Relaxed structures from a DFT study of PtI adsorbed on Si-terminated PtSi(011) (axes b < a < c)

They can include metastable forms and reference structures, such as a clean host or a free molecule. Learned potentials proposed many of the starting structures, and made any amorphous part.

A slab (IPt49Si48), relaxed in rev-vdW-DF2 with the first 48 atoms held:
98
Lattice="13.2958 0 0 -5.9615 11.8844 0 0 0 25" pbc="T T F"
Si 6.135 1.099 6
Si 12.101 1.52 6
Si 1.321 4.07 6
Si 7.286 4.491 6
Si -3.494 7.041 6
Si 2.472 7.462 6
Si 4.988 10.012 6
Si -2.342 10.433 6
Pt 3.877 0.831 6.859
Pt 8.06 2.352 6.859
Pt -0.938 3.802 6.859
Pt 3.245 5.323 6.859
Pt 7.544 6.773 6.859
Pt -1.569 8.294 6.859
Pt 2.729 9.744 6.859
Pt 6.912 11.265 6.859
Pt 10.164 0.376 7.21
Pt 1.167 1.826 7.21
Pt 5.35 3.347 7.21
Pt 9.648 4.797 7.21
Pt 0.535 6.318 7.21
Pt 4.834 7.768 7.21
Pt -4.279 9.289 7.21
Pt 0.019 10.739 7.21
Si 7.906 0.108 8.069
Si 10.422 2.658 8.069
Si 3.091 3.079 8.069
Si 5.607 5.629 8.069
Si -1.723 6.051 8.069
Si 0.793 8.601 8.069
Si 6.758 9.022 8.069
Si -4.021 11.572 8.069
Si 4.608 0.151 9.099
Si 7.124 2.701 9.099
Si -0.206 3.122 9.099
Si 2.31 5.672 9.099
Si 8.275 6.093 9.099
Si -2.505 8.643 9.099
Si 3.461 9.065 9.099
Si 5.977 11.615 9.099
Pt 0.567 0.984 9.958
Pt 4.866 2.433 9.958
Pt 9.049 3.955 9.958
Pt 0.051 5.405 9.958
Pt 4.234 6.926 9.958
Pt 8.533 8.376 9.958
Pt -0.58 9.897 9.958
Pt 3.719 11.347 9.958
Pt 2.138 3.427 10.25
Pt 6.949 0.473 10.266
Pt 11.175 1.97 10.266
Pt 6.358 4.928 10.272
Pt -2.675 6.415 10.268
Pt 1.543 7.917 10.264
Pt 5.799 9.381 10.279
Pt -3.27 10.879 10.259
Si 2.856 1.286 11.122
Si 8.946 1.635 11.122
Si -1.97 4.272 11.121
Si 4.108 4.635 11.073
Si 6.524 7.243 11.107
Si -0.688 7.585 11.122
Si 1.696 10.218 11.127
Si 7.795 10.555 11.123
Si -0.439 1.219 12.289
Si 5.555 1.65 12.298
Si 8.065 4.2 12.278
Si 0.702 4.627 12.278
Si 3.216 7.179 12.286
Si 9.217 7.614 12.281
Si -1.57 10.155 12.293
Si 4.387 10.558 12.295
Pt 10.541 0.983 13.046
Pt 1.546 2.421 13.037
Pt 5.748 3.983 12.985
Pt 10.032 5.411 13.046
Pt 0.886 6.948 13.046
Pt -3.889 9.926 13.047
Pt 2.984 4.887 13.125
Pt 5.198 8.359 13.092
Pt 0.408 11.348 13.062
Pt 3.597 0.447 13.234
Pt 7.854 1.903 13.204
Pt -1.236 3.402 13.202
Pt 7.278 6.403 13.186
Pt -1.797 7.864 13.203
Pt 2.432 9.35 13.209
Pt 6.683 10.8 13.202
Si 3.777 2.721 14.133
Si 5.011 6.127 14.108
Si 1.288 0.17 14.159
Si 9.782 3.154 14.167
Si -0.998 5.7 14.159
Si 7.515 8.678 14.175
Si 0.149 9.092 14.179
Si 2.682 11.639 14.18
Pt 4.553 4.369 15.543
I 4.294 4.43 18.057

A slab (IPt49Si48), relaxed in rev-vdW-DF2 with the first 48 atoms held:
98
Lattice="13.2958 0 0 -5.9615 11.8844 0 0 0 25" pbc="T T F"
Si 6.135 1.099 6
Si 12.101 1.52 6
Si 1.321 4.07 6
Si 7.286 4.491 6
Si -3.494 7.041 6
Si 2.472 7.462 6
Si 4.988 10.012 6
Si -2.342 10.433 6
Pt 3.877 0.831 6.859
Pt 8.06 2.352 6.859
Pt -0.938 3.802 6.859
Pt 3.245 5.323 6.859
Pt 7.544 6.773 6.859
Pt -1.569 8.294 6.859
Pt 2.729 9.744 6.859
Pt 6.912 11.265 6.859
Pt 10.164 0.376 7.21
Pt 1.167 1.826 7.21
Pt 5.35 3.347 7.21
Pt 9.648 4.797 7.21
Pt 0.535 6.318 7.21
Pt 4.834 7.768 7.21
Pt -4.279 9.289 7.21
Pt 0.019 10.739 7.21
Si 7.906 0.108 8.069
Si 10.422 2.658 8.069
Si 3.091 3.079 8.069
Si 5.607 5.629 8.069
Si -1.723 6.051 8.069
Si 0.793 8.601 8.069
Si 6.758 9.022 8.069
Si -4.021 11.572 8.069
Si 4.608 0.151 9.099
Si 7.124 2.701 9.099
Si -0.206 3.122 9.099
Si 2.31 5.672 9.099
Si 8.275 6.093 9.099
Si -2.505 8.643 9.099
Si 3.461 9.065 9.099
Si 5.977 11.615 9.099
Pt 0.567 0.984 9.958
Pt 4.866 2.433 9.958
Pt 9.049 3.955 9.958
Pt 0.051 5.405 9.958
Pt 4.234 6.926 9.958
Pt 8.533 8.376 9.958
Pt -0.58 9.897 9.958
Pt 3.719 11.347 9.958
Pt 6.952 0.456 10.25
Pt 11.173 1.957 10.272
Pt 2.139 3.444 10.267
Pt 6.358 4.946 10.263
Pt -2.682 6.41 10.279
Pt 1.544 7.908 10.259
Pt 5.802 9.387 10.266
Pt -3.267 10.884 10.266
Si 2.844 1.301 11.122
Si 8.922 1.664 11.072
Si -1.958 4.272 11.107
Si 4.127 4.613 11.122
Si 6.511 7.247 11.127
Si -0.686 7.583 11.123
Si 1.709 10.2 11.122
Si 7.799 10.549 11.122
Si -0.416 1.228 12.278
Si 5.516 1.655 12.278
Si 8.031 4.208 12.286
Si 0.735 4.643 12.281
Si 3.245 7.183 12.293
Si 9.201 7.587 12.296
Si -1.586 10.132 12.289
Si 4.407 10.563 12.298
Pt 10.563 1.011 12.985
Pt 1.55 2.44 13.045
Pt 5.701 3.977 13.046
Pt 0.926 6.954 13.047
Pt -3.901 9.897 13.046
Pt 0.399 11.334 13.037
Pt 7.799 1.916 13.124
Pt 10.012 5.388 13.093
Pt 5.222 8.377 13.062
Pt 3.579 0.431 13.203
Pt -1.203 3.432 13.186
Pt 3.018 4.892 13.203
Pt 7.246 6.379 13.21
Pt -1.799 7.828 13.202
Pt 2.45 9.36 13.234
Pt 6.707 10.816 13.204
Si 9.825 3.155 14.108
Si 2.629 11.634 14.134
Si 1.3 0.182 14.167
Si 3.816 2.729 14.16
Si -0.967 5.707 14.176
Si 4.963 6.12 14.179
Si 7.496 8.668 14.18
Si 0.141 9.083 14.159
Pt 9.371 1.398 15.542
I 9.105 1.478 18.056

A slab (IPt49Si48), relaxed in rev-vdW-DF2 with the first 48 atoms held:
98
Lattice="13.2958 0 0 -5.9615 11.8844 0 0 0 25" pbc="T T F"
Si 6.135 1.099 6
Si 12.101 1.52 6
Si 1.321 4.07 6
Si 7.286 4.491 6
Si -3.494 7.041 6
Si 2.472 7.462 6
Si 4.988 10.012 6
Si -2.342 10.433 6
Pt 3.877 0.831 6.859
Pt 8.06 2.352 6.859
Pt -0.938 3.802 6.859
Pt 3.245 5.323 6.859
Pt 7.544 6.773 6.859
Pt -1.569 8.294 6.859
Pt 2.729 9.744 6.859
Pt 6.912 11.265 6.859
Pt 10.164 0.376 7.21
Pt 1.167 1.826 7.21
Pt 5.35 3.347 7.21
Pt 9.648 4.797 7.21
Pt 0.535 6.318 7.21
Pt 4.834 7.768 7.21
Pt -4.279 9.289 7.21
Pt 0.019 10.739 7.21
Si 7.906 0.108 8.069
Si 10.422 2.658 8.069
Si 3.091 3.079 8.069
Si 5.607 5.629 8.069
Si -1.723 6.051 8.069
Si 0.793 8.601 8.069
Si 6.758 9.022 8.069
Si -4.021 11.572 8.069
Si 4.608 0.151 9.099
Si 7.124 2.701 9.099
Si -0.206 3.122 9.099
Si 2.31 5.672 9.099
Si 8.275 6.093 9.099
Si -2.505 8.643 9.099
Si 3.461 9.065 9.099
Si 5.977 11.615 9.099
Pt 0.567 0.984 9.958
Pt 4.866 2.433 9.958
Pt 9.049 3.955 9.958
Pt 0.051 5.405 9.958
Pt 4.234 6.926 9.958
Pt 8.533 8.376 9.958
Pt -0.58 9.897 9.958
Pt 3.719 11.347 9.958
Pt -3.284 10.875 10.25
Pt 6.958 0.473 10.264
Pt 11.177 1.967 10.266
Pt 2.127 3.436 10.272
Pt 6.359 4.933 10.279
Pt -2.676 6.416 10.266
Pt 1.546 7.913 10.268
Pt 5.803 9.382 10.259
Si 2.875 1.293 11.073
Si 8.946 1.641 11.127
Si -1.976 4.273 11.122
Si 4.123 4.622 11.107
Si 6.513 7.244 11.123
Si -0.687 7.582 11.122
Si 1.7 10.213 11.122
Si 7.777 10.557 11.121
Si -0.443 1.248 12.298
Si 5.548 1.637 12.286
Si 8.043 4.198 12.295
Si 0.711 4.635 12.278
Si 3.247 7.196 12.281
Si 9.194 7.581 12.289
Si -1.568 10.129 12.278
Si 4.392 10.578 12.293
Pt 1.556 2.467 12.985
Pt 10.021 5.406 13.046
Pt 0.912 6.936 13.046
Pt 5.227 8.402 13.047
Pt -3.918 9.894 13.037
Pt 0.424 11.335 13.046
Pt 3.603 0.401 13.124
Pt 10.533 0.996 13.062
Pt 5.714 3.937 13.093
Pt 7.84 1.909 13.21
Pt -1.248 3.417 13.204
Pt 3.033 4.92 13.186
Pt 7.23 6.359 13.202
Pt -1.793 7.848 13.203
Pt 2.446 9.347 13.203
Pt 6.694 10.843 13.234
Si 1.311 0.139 14.132
Si 3.802 2.769 14.109
Si 9.774 3.159 14.18
Si -0.994 5.7 14.167
Si 4.96 6.151 14.175
Si 7.481 8.654 14.158
Si 0.154 9.091 14.159
Si 2.672 11.637 14.179
Pt 2.433 1.573 15.543
I 2.618 1.347 18.055

A slab (IPt49Si48), relaxed in rev-vdW-DF2 with the first 48 atoms held:
98
Lattice="13.2958 0 0 -5.9615 11.8844 0 0 0 25" pbc="T T F"
Si 6.135 1.099 6
Si 12.101 1.52 6
Si 1.321 4.07 6
Si 7.286 4.491 6
Si -3.494 7.041 6
Si 2.472 7.462 6
Si 4.988 10.012 6
Si -2.342 10.433 6
Pt 3.877 0.831 6.859
Pt 8.06 2.352 6.859
Pt -0.938 3.802 6.859
Pt 3.245 5.323 6.859
Pt 7.544 6.773 6.859
Pt -1.569 8.294 6.859
Pt 2.729 9.744 6.859
Pt 6.912 11.265 6.859
Pt 10.164 0.376 7.21
Pt 1.167 1.826 7.21
Pt 5.35 3.347 7.21
Pt 9.648 4.797 7.21
Pt 0.535 6.318 7.21
Pt 4.834 7.768 7.21
Pt -4.279 9.289 7.21
Pt 0.019 10.739 7.21
Si 7.906 0.108 8.069
Si 10.422 2.658 8.069
Si 3.091 3.079 8.069
Si 5.607 5.629 8.069
Si -1.723 6.051 8.069
Si 0.793 8.601 8.069
Si 6.758 9.022 8.069
Si -4.021 11.572 8.069
Si 4.608 0.151 9.099
Si 7.124 2.701 9.099
Si -0.206 3.122 9.099
Si 2.31 5.672 9.099
Si 8.275 6.093 9.099
Si -2.505 8.643 9.099
Si 3.461 9.065 9.099
Si 5.977 11.615 9.099
Pt 0.567 0.984 9.958
Pt 4.866 2.433 9.958
Pt 9.049 3.955 9.958
Pt 0.051 5.405 9.958
Pt 4.234 6.926 9.958
Pt 8.533 8.376 9.958
Pt -0.58 9.897 9.958
Pt 3.719 11.347 9.958
Pt 1.539 7.906 10.243
Pt 6.941 0.477 10.281
Pt 11.169 1.965 10.266
Pt 2.137 3.443 10.255
Pt 6.361 4.941 10.282
Pt -2.676 6.416 10.262
Pt 5.819 9.382 10.264
Pt -3.272 10.881 10.264
Si 2.84 1.3 11.12
Si 8.94 1.642 11.12
Si -1.968 4.272 11.117
Si 4.133 4.608 11.135
Si 6.53 7.233 11.148
Si -0.711 7.596 11.122
Si 1.699 10.22 11.067
Si 7.791 10.564 11.125
Si -0.46 1.243 12.28
Si 5.517 1.661 12.297
Si 8.045 4.213 12.268
Si 0.707 4.609 12.298
Si 3.216 7.138 12.277
Si 9.181 7.601 12.304
Si -1.635 10.168 12.278
Si 4.372 10.598 12.27
Pt 5.221 8.434 12.929
Pt 1.512 2.404 13.029
Pt 10.014 5.419 13.037
Pt 0.852 6.947 12.963
Pt 10.514 1.005 13.061
Pt 5.745 3.948 13.111
Pt -3.947 9.913 13.064
Pt 0.334 11.357 13.094
Pt 3.554 0.45 13.219
Pt 7.826 1.929 13.191
Pt -1.258 3.413 13.206
Pt 3.002 4.791 13.183
Pt -1.822 7.888 13.239
Pt 2.381 9.397 13.152
Pt 6.677 10.866 13.204
Pt 7.248 6.366 13.266
Si -1.021 5.717 14.137
Si 7.406 8.674 14.114
Si 2.635 11.658 14.124
Si 1.276 0.196 14.192
Si 3.812 2.72 14.171
Si 9.76 3.176 14.185
Si 0.132 9.098 14.155
Si 5.105 5.977 14.358
Pt 3.278 7.299 14.744
I 1.38 8.271 16.442
